Ag3InGa2C3 (P-62m)

This crystal was modelled from Tl3InGa2C3 (P-62m; itself a randomly generated crystal) by replacing Tl by Ag.

Method
Quantum ESPRESSO relaxed the cell in PBEsol, with GBRV 1.5 ultrasoft PBEsol pseudopotentials, cutoffs of 50 Ry for the orbitals and 400 Ry for the density, and Gaussian smearing of 0.1 eV. A copy was also relaxed with the machine-learned potential PET-MAD-S 1.6.

Computing times, on virtual CPUs of a shared server
Method | k-points | One run
PBEsol (Quantum ESPRESSO) | 6×6×6 | 86 s on 4 CPUs
PET-MAD-S 1.6 | n/a | under 1 s on 1 CPU
One run is the wall time to compute the 9-atom cell from scratch, at fixed geometry with those k-points, plus any analysis of its bands, orbitals and charges, which differs between methods.

An atom moved by 1.8 Å as the cell relaxed, so its bonds may not be those that it was built with. The density of states is a broadened average over interpolated bands, and can be 20% or more from the value at the Fermi level itself. In a related crystal, the density of states at E_F still moved on a denser k-mesh. The formation energy's elemental references include diamond-cubic C.

Properties
Property | PBEsol | PET-MAD-S 1.6
Formation energy (eV/atom) | 0.668 | 0.555
Volume per atom (Å³) | 15.79 | 16.12
Bulk modulus (GPa) | n/a | 107
Density of states at E_F (states/eV per atom) | 0.12 | n/a

It has no band gap in PBEsol.

Stability
At 0 K, PET-MAD-S 1.6 finds no imaginary vibration in a supercell of 72 atoms. In PBEsol it is unstable against its elements.

Structure
The crystal is hexagonal (P-62m). Its primitive cell in POSCAR format:
Ag3InGa2C3
1.0
6.1754 0 0
-3.0877 5.3481 0
0 0 4.3034
C Ga In Ag
3 2 1 3
Direct
0.3566 0.3566 0
0.6434 0 0
0 0.6434 0
0.3333 0.6667 0
0.6667 0.3333 0
0 0 0
0.3555 0.3555 0.5
0 0.6445 0.5
0.6445 0 0.5